Relaxed structures from a DFT study of C on B's site next to interstitial H in BN (F-43m)

They can include metastable forms and reference structures, such as a clean host or a free molecule. Learned potentials proposed many of the starting structures, and made any amorphous part.

A periodic cell (B127CHN128, charge +1, net moment 1 μB), relaxed in HSE06:
257
Lattice="-7.1926 7.1926 7.1926 7.1926 -7.1926 7.1926 7.1926 7.1926 -7.1926" pbc="T T T"
B 7.193 5.396 -5.392
B 5.396 7.197 -5.391
N 4.494 4.497 -4.495
N 8.09 4.496 -4.494
N 6.295 6.297 -4.493
N 4.495 8.093 -4.495
B 7.189 3.597 -3.595
B 5.392 5.394 -3.595
B 8.987 5.392 -3.594
B 7.191 7.19 -3.591
B 5.387 8.987 -3.592
N 4.493 2.697 -2.697
N 8.089 2.697 -2.697
N 6.287 4.494 -2.693
N 9.885 4.494 -2.698
N 4.492 6.293 -2.696
N 8.088 6.29 -2.693
N 6.292 8.091 -2.697
B 10.786 1.8 -1.798
B 5.389 3.592 -1.796
B 8.987 3.596 -1.798
B 3.591 5.396 -1.803
B 7.187 5.391 -1.794
B 5.39 7.19 -1.795
B 3.593 8.992 -1.798
B 1.798 10.792 -1.798
N 0.901 0.916 -0.886
N 4.495 0.898 -0.9
N 11.688 0.901 -0.898
N 2.693 2.7 -0.901
N 6.289 2.695 -0.897
N 9.887 2.696 -0.9
N 4.478 4.492 -0.886
N 8.087 4.493 -0.897
N 2.69 6.308 -0.914
N 6.285 6.289 -0.895
N 4.492 8.09 -0.898
N 2.697 9.892 -0.9
N 0.901 11.692 -0.897
B 1.763 5.45 -0.055
B 0.004 0.005 0.006
B 10.789 0.001 0
B 1.817 1.807 -0.006
B 5.396 1.793 -0.001
B 8.989 1.797 -0.002
B 3.586 3.576 -0.006
B 7.19 3.594 0.001
B 10.781 3.596 -0.001
B 5.388 5.389 0.006
B 8.986 5.388 0.006
B 3.591 7.197 -0.001
B 7.187 7.189 0.004
B 1.797 8.997 -0.001
B 5.392 8.989 0
B 0.005 10.793 0.006
N 0.901 -0.894 0.903
N 11.691 -0.893 0.9
N -0.887 0.916 0.902
N 2.701 0.909 0.913
N 6.296 0.895 0.896
N 9.889 0.899 0.897
N 4.485 2.693 0.913
N 8.09 2.696 0.898
N 11.685 2.699 0.898
N 0.87 2.773 0.871
N 2.62 4.524 0.871
N 6.288 4.492 0.903
N 9.886 4.493 0.902
N 0.881 6.319 0.882
N 4.478 6.281 0.902
N 8.087 6.291 0.902
N 2.695 8.094 0.898
N 6.287 8.087 0.9
N 0.901 9.893 0.902
N -0.898 11.692 0.902
C 1.555 3.839 1.556
B 10.789 -1.796 1.798
B 1.801 -0.002 1.803
B 5.415 -0.022 1.798
B 8.99 0 1.795
B 3.658 1.736 1.828
B -0.007 1.807 1.818
B 7.194 1.796 1.796
B 10.785 1.798 1.798
B 5.395 3.592 1.803
B 8.988 3.595 1.799
B -0.057 5.45 1.764
B 3.586 5.4 1.818
B 7.19 5.393 1.801
B 1.791 7.207 1.792
B 5.389 7.19 1.802
B -0.002 8.997 1.798
B 3.595 8.994 1.798
B -1.799 10.792 1.799
B 1.798 10.791 1.799
H 2.283 3.111 2.284
N 0.87 4.524 2.621
N 2.699 -0.901 2.7
N 6.305 -0.911 2.694
N 9.89 -0.898 2.695
N 0.912 0.909 2.702
N 4.538 0.855 2.708
N 8.092 0.9 2.694
N -0.902 2.7 2.694
N 6.294 2.695 2.7
N 9.888 2.698 2.696
N 4.485 4.481 2.702
N 8.09 4.496 2.699
N -0.915 6.308 2.691
N 2.693 6.296 2.694
N 6.289 6.291 2.699
N 0.897 8.094 2.696
N 4.493 8.091 2.697
N -0.901 9.892 2.698
N 2.695 9.89 2.696
N 2.88 2.513 2.881
B 5.395 -1.804 3.591
B 8.99 -1.797 3.59
B 3.608 -0.025 3.609
B 7.197 -0.002 3.591
B 10.786 0 3.595
B 5.419 1.785 3.609
B 8.989 1.801 3.593
B -0.007 3.576 3.587
B 7.194 3.599 3.598
B 10.785 3.597 3.596
B -1.804 5.396 3.592
B 1.817 5.4 3.587
B 5.396 5.395 3.602
B -0.002 7.197 3.592
B 3.599 7.199 3.601
B -1.8 8.992 3.595
B 1.797 8.994 3.596
B 3.592 10.789 3.593
B 1.826 1.736 3.659
B 3.658 3.567 3.659
N 8.089 -4.494 4.493
N 6.288 -2.697 4.487
N 9.887 -2.696 4.493
N 4.499 -0.91 4.5
N 8.091 -0.895 4.487
N 2.707 0.855 4.539
N 6.304 0.894 4.5
N 9.888 0.904 4.491
N -2.698 2.697 4.494
N 0.912 2.693 4.486
N 4.538 2.686 4.539
N 8.092 2.701 4.495
N -4.496 4.497 4.496
N -0.887 4.492 4.479
N 2.701 4.481 4.486
N 6.296 4.498 4.5
N -2.697 6.293 4.493
N 0.901 6.281 4.479
N 4.495 6.294 4.496
N -4.496 8.093 4.496
N -0.899 8.09 4.493
N 2.696 8.091 4.494
N 4.489 9.89 4.491
B 7.19 -5.39 5.39
B 5.38 -3.592 5.381
B 8.984 -3.59 5.38
B 3.59 -1.804 5.396
B 7.179 -1.786 5.373
B 1.797 -0.022 5.417
B 5.393 0 5.395
B 8.986 0.014 5.381
B -0.002 1.793 5.397
B 3.608 1.785 5.42
B 7.197 1.804 5.396
B -1.797 3.592 5.391
B 1.801 3.592 5.397
B 5.415 3.596 5.417
B -3.596 5.394 5.393
B 0.004 5.389 5.389
B 3.601 5.395 5.397
B 7.195 5.399 5.398
B -5.392 7.197 5.397
B -1.796 7.19 5.392
B 1.801 7.19 5.391
B 5.396 7.196 5.398
B -3.593 8.987 5.388
B -0.001 8.989 5.393
N 6.278 -4.489 6.279
N 4.486 -2.697 6.289
N 8.073 -2.68 6.268
N 2.693 -0.911 6.306
N 6.286 -0.893 6.287
N 0.895 0.895 6.297
N 4.499 0.894 6.305
N 8.091 0.907 6.289
N -0.898 2.695 6.29
N 2.699 2.695 6.296
N 6.305 2.7 6.306
N -2.694 4.494 6.288
N 0.901 4.492 6.289
N 4.499 4.498 6.297
N -4.494 6.297 6.296
N -0.896 6.289 6.286
N 2.698 6.291 6.29
N 6.297 6.301 6.298
N 0.899 8.087 6.288
B 7.136 -3.562 7.137
B 5.389 -5.39 7.191
B 5.372 -1.786 7.18
B 3.59 -0.001 7.198
B 7.179 0.022 7.18
B 1.795 1.796 7.195
B 5.395 1.804 7.198
B -3.596 3.597 7.191
B 0 3.594 7.191
B 3.597 3.599 7.195
B -5.393 5.396 7.194
B -1.796 5.391 7.188
B 1.8 5.393 7.191
B 5.397 5.399 7.197
B -3.592 7.19 7.192
B 0.003 7.189 7.188
N 6.267 -2.68 8.074
N 4.486 -0.895 8.092
N 2.693 0.9 8.093
N 6.288 0.907 8.092
N -2.698 2.697 8.09
N 0.897 2.696 8.091
N 4.494 2.701 8.093
N -4.495 4.496 8.091
N -0.898 4.493 8.088
N 2.698 4.496 8.091
N -2.694 6.29 8.089
N 0.901 6.291 8.088
B 5.379 -3.591 8.985
B 3.589 -1.797 8.991
B 1.794 0 8.992
B 5.38 0.014 8.987
B -0.003 1.797 8.99
B 3.592 1.801 8.99
B -1.799 3.596 8.988
B 1.798 3.596 8.989
B -3.595 5.392 8.989
B 0.005 5.388 8.987
N 4.492 -2.696 9.888
N 2.694 -0.898 9.891
N 0.896 0.899 9.89
N 4.489 0.904 9.89
N -0.901 2.696 9.888
N 2.695 2.698 9.889
N -2.699 4.494 9.887
N 0.901 4.493 9.887
B 1.797 -1.796 10.791
B -0.001 0.001 10.791
B 3.594 0 10.787
B -1.8 1.8 10.788
B 1.797 1.798 10.786
B -0.002 3.596 10.783
B 3.595 3.597 10.786
N 0.899 -0.893 11.693
N -0.899 0.901 11.69

A periodic cell (B127CHN128), relaxed in HSE06:
257
Lattice="-7.1926 7.1926 7.1926 7.1926 -7.1926 7.1926 7.1926 7.1926 -7.1926" pbc="T T T"
B 5.343 7.264 -5.344
N 4.497 4.499 -4.498
N 6.291 6.312 -4.507
N 4.432 8.106 -4.432
B 3.596 3.599 -3.597
B 7.191 3.602 -3.602
B 5.394 5.404 -3.602
B 3.569 7.199 -3.57
N 4.496 2.698 -2.699
N 8.091 2.701 -2.702
N 2.694 4.491 -2.695
N 6.292 4.5 -2.702
N 4.49 6.293 -2.693
N 2.677 8.09 -2.678
B 7.193 1.801 -1.8
B 10.794 1.798 -1.79
B 1.793 3.591 -1.794
B 5.394 3.598 -1.801
B 8.988 3.598 -1.801
B 3.594 5.392 -1.796
B 7.19 5.397 -1.802
B 1.789 7.191 -1.79
B 5.392 7.193 -1.798
B 3.591 8.988 -1.79
B 1.807 10.771 -1.807
N 8.092 0.901 -0.9
N 11.699 0.901 -0.881
N 2.686 2.683 -0.899
N 6.293 2.698 -0.902
N 9.885 2.702 -0.9
N 0.896 4.492 -0.896
N 4.491 4.491 -0.899
N 8.088 4.498 -0.902
N 2.694 6.291 -0.896
N 6.291 6.293 -0.9
N 0.893 8.089 -0.894
N 4.495 8.089 -0.896
N 2.7 9.882 -0.896
N 0.917 11.659 -0.918
B 7.194 0.002 0.002
B 10.795 0.006 0.006
B 1.791 1.78 0.008
B 5.395 1.798 -0.002
B 8.99 1.8 0
B -0.006 3.59 0.006
B 3.59 3.591 0.001
B 7.191 3.597 -0.003
B 1.795 5.391 0.002
B 5.392 5.393 -0.002
B -0.002 7.191 0.002
B 3.595 7.19 0.001
B 1.798 8.986 0.002
B 0.006 10.78 -0.007
H -0.403 0.403 0.403
N 8.092 -0.899 0.901
N 11.699 -0.88 0.901
N 2.696 0.894 0.893
N 6.293 0.898 0.898
N 9.886 0.904 0.903
N 0.88 2.686 0.901
N 4.492 2.695 0.897
N 8.088 2.698 0.896
N -0.904 4.499 0.903
N 2.693 4.491 0.9
N 6.291 4.494 0.897
N 0.899 6.293 0.901
N 4.494 6.291 0.899
N -0.899 8.092 0.898
N 2.698 8.09 0.901
N 0.9 9.888 0.899
N -0.894 11.689 0.893
N -1.134 1.133 1.133
B 7.193 -1.8 1.8
B 10.794 -1.789 1.798
B 1.791 0.009 1.78
B 5.395 -0.001 1.798
B 8.99 0 1.8
B -0.071 1.849 1.849
B 3.594 1.798 1.798
B 7.191 1.795 1.794
B 10.763 1.817 1.817
B -1.818 3.621 1.817
B 1.789 3.591 1.798
B 5.392 3.594 1.795
B 8.982 3.601 1.795
B -0.001 5.395 1.8
B 3.594 5.392 1.798
B 7.19 5.394 1.793
B -1.795 7.193 1.794
B 1.799 7.191 1.8
B 5.394 7.191 1.797
B 0.001 8.99 1.798
B 3.598 8.988 1.799
B -1.798 10.791 1.798
B 1.802 10.785 1.795
B -0.009 12.594 1.78
N 4.496 -2.699 2.698
N 8.091 -2.702 2.701
N 2.686 -0.899 2.683
N 6.292 -0.901 2.698
N 9.885 -0.9 2.702
N 0.88 0.901 2.686
N 4.492 0.898 2.694
N 8.088 0.897 2.697
N 2.693 2.695 2.695
N 6.291 2.69 2.69
N 9.871 2.707 2.706
N -2.707 4.513 2.706
N 0.899 4.5 2.702
N 4.494 4.494 2.696
N 8.088 4.492 2.689
N -0.897 6.297 2.697
N 2.701 6.294 2.701
N 6.293 6.292 2.695
N -2.69 8.094 2.69
N 0.901 8.092 2.698
N 4.498 8.09 2.7
N -0.898 9.893 2.694
N 2.698 9.889 2.698
N 0.898 11.699 2.683
N -0.914 2.761 2.76
B 3.596 -3.597 3.598
B 7.191 -3.602 3.602
B 1.793 -1.794 3.591
B 5.394 -1.801 3.598
B 8.988 -1.801 3.598
B -0.006 0.006 3.59
B 3.59 0.001 3.591
B 7.191 -0.003 3.597
B -1.818 1.817 3.621
B 1.789 1.798 3.59
B 5.392 1.795 3.594
B 8.982 1.796 3.601
B -3.601 3.601 3.6
B -0.007 3.623 3.622
B 3.594 3.596 3.596
B 7.192 3.582 3.582
B -1.796 5.403 3.601
B 1.8 5.397 3.598
B 5.397 5.39 3.592
B -3.583 7.193 3.582
B 0.002 7.194 3.597
B 3.601 7.194 3.602
B -1.796 8.992 3.594
B 1.8 8.991 3.598
N 4.497 -4.497 4.499
N 2.694 -2.695 4.491
N 6.292 -2.702 4.499
N 0.896 -0.896 4.492
N 4.491 -0.899 4.49
N 8.088 -0.902 4.498
N -0.904 0.904 4.498
N 2.693 0.9 4.49
N 6.291 0.897 4.494
N -2.707 2.707 4.513
N 0.899 2.702 4.5
N 4.494 2.696 4.494
N 8.088 2.689 4.492
N -4.492 4.492 4.491
N -0.898 4.515 4.515
N 2.701 4.498 4.498
N 6.297 4.473 4.473
N -2.69 6.297 4.492
N 0.902 6.297 4.498
N 4.509 6.294 4.506
N -4.474 8.088 4.473
N -0.897 8.094 4.494
N 2.702 8.093 4.499
B 7.218 5.342 5.342
B -5.343 7.167 5.342
B 5.394 -3.602 5.403
B 3.594 -1.796 5.392
B 7.19 -1.801 5.397
B 1.795 0.002 5.391
B 5.392 -0.001 5.393
B -0.001 1.8 5.394
B 3.594 1.799 5.392
B 7.19 1.794 5.394
B -1.796 3.601 5.402
B 1.8 3.598 5.396
B 5.397 3.592 5.39
B -3.579 5.386 5.385
B 0.002 5.403 5.403
B 3.601 5.399 5.399
B -1.794 7.195 5.394
B 1.801 7.195 5.397
B 5.412 7.201 5.401
B -3.593 8.988 5.39
N 6.373 6.24 6.24
N -6.24 8.012 6.24
N 6.291 -4.507 6.312
N 4.49 -2.693 6.292
N 2.694 -0.895 6.29
N 6.291 -0.9 6.293
N 0.899 0.901 6.293
N 4.494 0.9 6.291
N -0.897 2.698 6.296
N 2.701 2.701 6.294
N 6.293 2.695 6.291
N -2.69 4.492 6.297
N 0.902 4.498 6.297
N 4.509 4.506 6.294
N -4.467 6.275 6.275
N -0.897 6.299 6.299
N 2.7 6.297 6.296
N -2.695 8.092 6.291
C -6.976 6.976 6.975
B 3.569 -3.57 7.199
B 1.789 -1.789 7.19
B 5.392 -1.798 7.192
B -0.002 0.002 7.191
B 3.595 0.001 7.19
B -1.795 1.795 7.193
B 1.799 1.801 7.191
B 5.394 1.797 7.191
B -3.583 3.582 7.192
B 0.002 3.597 7.193
B 3.601 3.602 7.193
B -5.343 5.342 7.167
B -1.794 5.394 7.194
B 1.801 5.397 7.194
B 5.412 5.401 7.201
B -3.588 7.186 7.185
B 5.343 -5.344 7.263
N -6.24 6.24 8.012
N 4.432 -4.432 8.105
N 2.677 -2.678 8.09
N 0.893 -0.894 8.089
N 4.495 -0.896 8.089
N -0.899 0.898 8.092
N 2.698 0.902 8.089
N -2.69 2.69 8.093
N 0.901 2.698 8.092
N 4.498 2.7 8.09
N -4.473 4.473 8.087
N -0.897 4.494 8.094
N 2.702 4.5 8.092
N -2.695 6.292 8.091
B 3.591 -1.79 8.988
B 1.798 0.002 8.986
B 0.001 1.798 8.99
B 3.598 1.8 8.988
B -1.796 3.594 8.992
B 1.8 3.598 8.991
B -3.593 5.39 8.988
N 2.7 -0.896 9.881
N 0.9 0.899 9.887
N -0.898 2.695 9.893
N 2.698 2.698 9.889
B 1.807 -1.807 10.771
B 0.006 -0.007 10.78
B -1.798 1.798 10.79
B 1.802 1.795 10.785
N 0.917 -0.917 11.659
N -0.894 0.894 11.689
N 0.898 2.683 11.698
B -0.009 1.78 12.594

A periodic cell (B127CHN128, charge -2), relaxed in HSE06:
257
Lattice="-7.1926 7.1926 7.1926 7.1926 -7.1926 7.1926 7.1926 7.1926 -7.1926" pbc="T T T"
N 6.293 6.285 -4.503
N 4.51 8.091 -4.501
B 5.394 5.392 -3.595
B 8.977 5.382 -3.604
B 3.602 7.203 -3.584
B 7.187 7.186 -3.601
N 4.493 2.698 -2.698
N 11.686 2.698 -2.698
N 2.697 4.499 -2.694
N 6.294 4.489 -2.699
N 9.878 4.487 -2.702
N 4.507 6.286 -2.696
N 8.083 6.285 -2.702
N 2.729 8.092 -2.693
B 7.192 1.802 -1.795
B 10.785 1.8 -1.797
B 1.797 3.601 -1.798
B 5.399 3.589 -1.793
B 8.985 3.593 -1.796
B 3.616 5.382 -1.787
B 7.191 5.387 -1.794
B 1.826 7.198 -1.754
B 5.399 7.186 -1.793
B 3.605 8.991 -1.798
N 4.493 0.9 -0.9
N 8.086 0.907 -0.895
N 11.685 0.9 -0.9
N 2.695 2.696 -0.901
N 6.294 2.693 -0.897
N 9.889 2.699 -0.9
N 0.902 4.5 -0.901
N 4.511 4.479 -0.894
N 8.09 4.491 -0.898
N 2.747 6.254 -0.891
N 6.298 6.287 -0.896
N 4.513 8.084 -0.892
N 2.729 9.885 -0.899
N 1.067 7.944 -0.752
B 7.186 0.009 0.008
B 10.779 0.01 0.005
B 1.788 1.794 -0.012
B 5.392 1.797 0.006
B 8.985 1.81 0.015
B 3.603 3.589 0.005
B 7.196 3.592 0.019
B 1.814 5.391 0.007
B 5.411 5.379 0.017
B 0.054 7.195 -0.002
B 3.618 7.179 0.013
B 1.826 8.946 -0.006
B 3.602 10.777 -0.011
B 1.791 12.566 -0.021
N 8.084 -0.887 0.911
N 11.679 -0.893 0.905
N 2.676 0.894 0.882
N 6.285 0.898 0.904
N 9.89 0.906 0.901
N 13.487 0.897 0.892
N 0.893 2.697 0.89
N 4.492 2.69 0.904
N 8.09 2.702 0.91
N -0.892 4.499 0.891
N 2.704 4.484 0.906
N 6.304 4.484 0.911
N 0.909 6.261 0.932
N 4.513 6.279 0.913
N 2.747 8.084 0.938
N 0.892 9.875 0.878
N 2.694 11.678 0.889
N 0.891 13.474 0.887
B 7.185 -1.784 1.81
B 10.778 -1.788 1.808
B 1.783 -0.011 1.785
B 5.376 -0.001 1.791
B 8.984 0.021 1.819
B 12.586 0.002 1.798
B -0.005 1.798 1.79
B 3.565 1.792 1.777
B 7.187 1.809 1.828
B 10.817 1.815 1.777
B 1.791 3.594 1.794
B 5.415 3.586 1.829
B 9 3.641 1.808
B 0.009 5.39 1.802
B 3.608 5.385 1.807
B 7.246 5.381 1.812
B 1.814 7.185 1.802
B 5.411 7.176 1.814
B -0.001 8.989 1.78
B 3.616 8.98 1.81
B 1.791 10.775 1.778
B -0.008 12.575 1.784
N 9.972 2.709 2.634
N 8.192 4.6 2.593
N 8.084 -2.686 2.708
N 11.682 -2.695 2.699
N 2.675 -0.915 2.687
N 6.279 -0.884 2.708
N 9.886 -0.89 2.707
N 0.89 0.893 2.689
N 4.421 0.875 2.661
N 8.088 0.921 2.719
N 6.247 2.638 2.724
N -0.895 2.699 2.691
N 2.673 2.695 2.687
N -2.671 4.512 2.681
N 0.895 4.49 2.703
N 4.493 4.485 2.708
N -0.892 6.301 2.693
N 2.704 6.287 2.708
N 6.304 6.281 2.709
N -2.691 8.106 2.693
N 0.902 8.093 2.693
N 4.511 8.086 2.713
N -0.902 9.892 2.692
N 2.697 9.886 2.694
N 0.891 11.677 2.686
B 5.274 1.764 3.545
B 7.189 -3.591 3.601
B 10.782 -3.593 3.6
B 5.384 -1.797 3.597
B 8.983 -1.778 3.61
B 3.56 -0.018 3.585
B 7.179 0.036 3.625
B -1.796 1.8 3.594
B 1.782 1.795 3.589
B 9.05 1.869 3.58
B -3.572 3.616 3.577
B -0.002 3.597 3.595
B 3.563 3.6 3.593
B -1.789 5.407 3.588
B 1.791 5.399 3.598
B 5.415 5.363 3.607
B -3.585 7.204 3.585
B 0.001 7.201 3.59
B 3.603 7.187 3.603
B 7.196 7.174 3.6
B -1.797 8.997 3.591
B 1.797 8.99 3.591
B -0.003 10.784 3.591
B 3.59 10.785 3.593
B 6.973 3.154 4.039
N 8.395 2.909 4.284
N 8.09 -4.493 4.497
N 6.291 -2.692 4.493
N 4.46 -0.918 4.491
N 8.084 -0.878 4.51
N -0.896 0.895 4.493
N 2.671 0.891 4.489
N 6.103 0.878 4.472
N -2.678 2.702 4.491
N 0.891 2.698 4.494
N 4.409 2.703 4.489
N -0.895 4.502 4.494
N 2.673 4.506 4.498
N -4.413 4.559 4.484
N -2.671 6.319 4.491
N 0.893 6.302 4.495
N 4.492 6.289 4.502
N 8.09 6.283 4.49
N -0.894 8.102 4.493
N 2.695 8.093 4.496
N 6.294 8.089 4.5
N 0.897 9.888 4.493
N 6.247 4.469 4.554
C 6.647 2.058 5.135
B 9.05 3.613 5.324
B 5.396 -3.591 5.388
B 3.581 -1.807 5.389
B 7.192 -1.78 5.396
B 1.785 -0.004 5.391
B 5.338 -0.023 5.406
B -0.004 1.799 5.393
B 3.555 1.798 5.394
B -1.796 3.599 5.392
B 1.782 3.603 5.397
B 5.274 3.647 5.429
B -3.568 5.416 5.377
B -0.005 5.402 5.395
B 3.565 5.416 5.4
B 7.187 5.365 5.383
B -1.791 7.204 5.391
B 1.788 7.205 5.398
B 5.392 7.187 5.395
B -3.6 8.989 5.393
H 7.557 1.716 5.477
N 6.298 -4.494 6.283
N 4.502 -2.694 6.279
N 2.688 -0.899 6.283
N 6.292 -0.892 6.289
N 0.892 0.906 6.286
N 4.45 0.89 6.302
N -0.896 2.699 6.297
N 2.671 2.704 6.301
N 6.103 2.721 6.315
N -2.683 4.501 6.294
N 0.89 4.504 6.299
N 4.421 4.531 6.318
N 8.088 4.473 6.271
N -4.495 6.291 6.286
N -0.898 6.301 6.296
N 2.676 6.31 6.299
N 6.285 6.289 6.295
B 5.401 -5.391 7.181
B 3.608 -3.586 7.182
B 7.194 -3.59 7.184
B 1.802 -1.793 7.191
B 5.403 -1.787 7.184
B 0.006 0.002 7.19
B 3.578 -0.001 7.194
B -1.794 1.793 7.199
B 1.785 1.801 7.197
B 5.338 1.786 7.215
B -0.006 3.6 7.199
B 3.56 3.608 7.21
B 7.179 3.567 7.156
B -1.8 5.394 7.191
B 1.783 5.408 7.203
B 5.376 5.401 7.193
B -3.607 7.188 7.183
B 7.186 7.184 7.183
N 4.522 -4.492 8.066
N 2.731 -2.685 8.057
N 0.904 -0.87 8.062
N 4.502 -0.889 8.081
N -0.895 0.896 8.099
N 2.688 0.909 8.092
N 6.292 0.903 8.084
N -2.685 2.696 8.099
N 0.89 2.702 8.1
N 4.46 2.702 8.111
N -0.9 4.503 8.1
N 2.675 4.505 8.107
N 6.279 4.484 8.076
N -2.707 6.288 8.086
B 5.404 -3.588 8.978
B 3.606 -1.785 8.978
B 1.802 0.002 8.985
B 5.403 0.008 8.98
B -0.002 1.793 8.999
B 3.581 1.804 9
B -1.798 3.595 8.993
B 1.784 3.604 9.003
B 5.384 3.595 8.989
B -3.607 5.384 8.981
N 2.731 -0.864 9.877
N 0.898 0.898 9.894
N -0.899 2.699 9.896
N 2.685 2.701 9.898
N -2.703 4.494 9.887
B 1.808 -1.808 10.744
B -1.794 1.793 10.796
B 1.792 1.795 10.792
N 2.697 0.9 11.686
B 1.793 -0.015 12.575
B -0.001 1.795 12.583
N 0.894 0.894 13.478
